Relaxed structures from a DFT study of P substituting for Si at the (113) twin boundary in C54 TiSi2

They can include metastable forms and reference structures, such as a clean host or a free molecule. Learned potentials proposed many of the starting structures, and made any amorphous part.

A bicrystal and its third vector (PSi95Ti48), relaxed in r2SCAN:
144
Lattice="9.5151 0 -0.0096 3.6002 7.5218 -0.0049 -0.0287 -0.0047 28.515" pbc="T T T"
Si 4.845 6.03 0.62
Si 9.603 6.03 0.611
Si 2.332 2.711 0.797
Si 7.089 2.711 0.797
Si 7.166 7.118 0.992
Si 11.925 7.118 0.982
Ti 4.735 3.608 1.321
Ti 9.493 3.608 1.31
Ti 1.09 0.757 1.961
Ti 5.848 0.757 1.961
Si 2.352 4.864 2.131
Si 7.109 4.864 2.131
Si 3.525 1.893 2.764
Si 8.283 1.893 2.764
Si 4.793 5.923 3.017
Si 9.549 5.923 3.008
Si 5.926 3.07 3.509
Si 10.684 3.07 3.498
Ti 7.142 7.051 3.671
Ti 11.899 7.051 3.661
Ti 3.531 4.159 4.306
Ti 8.289 4.159 4.306
Si 1.128 0.718 4.496
Si 5.886 0.717 4.497
Si 5.931 5.318 5.128
Si 10.689 5.318 5.117
Si 3.574 1.811 5.27
Si 8.332 1.811 5.271
Si 3.597 6.427 5.844
Si 8.355 6.426 5.844
Ti 10.694 2.953 6.039
Ti 5.937 2.953 6.05
Ti 2.352 0.052 6.633
Ti 7.11 0.052 6.633
Si 3.539 4.115 6.85
Si 8.297 4.113 6.852
Si 4.708 1.198 7.424
Si 9.464 1.2 7.415
Si 5.982 5.216 7.624
Si 10.736 5.215 7.611
Si 2.404 2.314 8.172
Si 7.16 2.315 8.177
Ti 3.576 6.37 8.387
Ti 8.334 6.369 8.389
Ti 4.761 3.451 8.991
Ti 9.519 3.452 8.985
Si 2.328 0.008 9.179
Si 7.086 0.009 9.178
Si 2.362 4.617 9.798
Si 7.12 4.619 9.806
Si 4.785 1.082 9.942
Si 9.547 1.085 9.934
Si 4.804 5.727 10.512
Si 9.562 5.727 10.502
Ti 2.36 2.268 10.705
Ti 7.116 2.273 10.712
Ti 7.15 6.825 11.332
Ti 11.909 6.829 11.313
Si 4.747 3.454 11.558
Si 9.502 3.463 11.554
Si 1.201 0.473 12.129
Si 5.948 0.471 12.117
Si 2.54 4.406 12.403
Si 7.278 4.409 12.481
Si 3.708 1.536 12.621
Si 8.474 1.545 12.623
Ti 4.773 5.649 13.043
Ti 9.551 5.648 13.039
Si 11.977 6.608 13.736
Ti 5.939 2.615 13.755
Ti 10.707 2.657 13.77
Si 7.205 6.583 13.767
Si 3.464 1.509 14.882
Si 8.218 1.488 14.88
P 10.679 4.846 15.016
Si 5.975 4.803 15.069
Si 1.153 0.394 15.236
Si 5.896 0.414 15.231
Ti 3.505 3.948 15.551
Ti 8.347 3.915 15.584
Ti 11.949 6.735 16.195
Ti 7.203 6.767 16.225
Si 10.697 2.638 16.4
Si 5.946 2.651 16.388
Si 4.762 5.618 17.017
Si 9.536 5.605 17.029
Si 3.509 1.591 17.283
Si 8.262 1.581 17.275
Si 2.382 4.428 17.797
Si 7.116 4.44 17.76
Ti 1.157 0.455 17.93
Ti 5.911 0.456 17.921
Ti 4.771 3.352 18.566
Ti 9.52 3.356 18.554
Si 11.931 6.792 18.744
Si 7.171 6.793 18.754
Si 2.364 2.195 19.387
Si 7.123 2.192 19.383
Si 4.722 5.702 19.526
Si 9.478 5.698 19.536
Si 4.704 1.082 20.102
Si 9.457 1.085 20.092
Ti 2.361 4.56 20.316
Ti 7.116 4.557 20.307
Ti 5.947 7.458 20.892
Ti 10.704 7.462 20.882
Si 4.758 3.397 21.11
Si 9.517 3.398 21.101
Si 3.592 6.315 21.681
Si 8.344 6.312 21.683
Si 2.314 2.296 21.883
Si 7.072 2.297 21.881
Si 5.893 5.198 22.434
Si 10.65 5.199 22.428
Ti 4.719 1.142 22.645
Ti 9.477 1.144 22.637
Ti 3.535 4.06 23.252
Ti 8.293 4.06 23.252
Si 5.968 7.506 23.438
Si 10.726 7.507 23.429
Si 5.934 2.893 24.061
Si 10.691 2.894 24.052
Si 3.51 6.427 24.199
Si 8.268 6.427 24.201
Si 3.491 1.789 24.774
Si 8.249 1.789 24.775
Ti 5.938 5.239 24.97
Ti 10.696 5.24 24.961
Ti 1.137 0.69 25.582
Ti 5.894 0.69 25.583
Si 3.553 4.052 25.822
Si 8.311 4.051 25.822
Si 7.091 7.048 26.363
Si 11.849 7.048 26.355
Si 5.785 3.099 26.728
Si 10.542 3.098 26.719
Si 4.579 5.977 26.874
Si 9.337 5.976 26.865
Ti 3.532 1.855 27.309
Ti 8.289 1.855 27.309
Si 1.12 0.905 28.015
Si 5.878 0.904 28.016
Ti 2.335 4.907 28.013
Ti 7.092 4.907 28.013
